Relaxed crystal structures

Cs7Co2O6(O2)2 (Fmmm), relaxed in r2SCAN+U:
{"group": "Fmmm", "cell": {"a": 19.364, "b": 7.653, "c": 11.959}, "sites": [["Cs", "16l", 0.1022, 0.25, 0.25], ["Cs", "4b", 0, 0, 0.5], ["Cs", "8g", 0.2532, 0, 0], ["Co", "8g", 0.0656, 0, 0], ["O", "16o", 0.113, 0.1989, 0], ["O", "8i", 0, 0, 0.1221], ["O", "16n", 0.2841, 0, 0.2522]]}

Cs7Co2O6(O2)2 (Cm), relaxed in r2SCAN+U:
{"group": "Cm", "cell": {"a": 7.729, "b": 11.94, "c": 10.047, "beta": 108.7}, "sites": [["Cs", "2a", 0, 0, 0], ["Cs", "2a", 0.2114, 0, 0.4734], ["Cs", "2a", 0.4939, 0, 0.9688], ["Cs", "4b", 0.0779, 0.2571, 0.6992], ["Cs", "4b", 0.4005, 0.2489, 0.2723], ["Co", "2a", 0.6792, 0, 0.3449], ["Co", "2a", 0.8106, 0, 0.6158], ["O", "2a", 0.0493, 0, 0.7089], ["O", "2a", 0.4389, 0, 0.2615], ["O", "2a", 0.6696, 0, 0.7244], ["O", "2a", 0.8376, 0, 0.2498], ["O", "4b", 0.0684, 0.2537, 0.0377], ["O", "4b", 0.2521, 0.3784, 0.4912], ["O", "4b", 0.41, 0.2522, 0.9353]]}

Cs3CoO3(O2) (C2/m), relaxed in r2SCAN+U:
{"group": "C2/m", "cell": {"a": 8.468, "b": 11.758, "c": 9.722, "beta": 112.01}, "sites": [["Cs", "8j", 0.3342, 0.2552, 0.2157], ["Cs", "4i", 0.2631, 0, 0.5428], ["Co", "4i", 0.0686, 0, 0.1414], ["O", "4i", 0.2878, 0, 0.2429], ["O", "4i", 0.9507, 0, 0.2553], ["O", "4g", 0, 0.1186, 0], ["O", "8j", 0.3317, 0.2543, 0.5434]]}
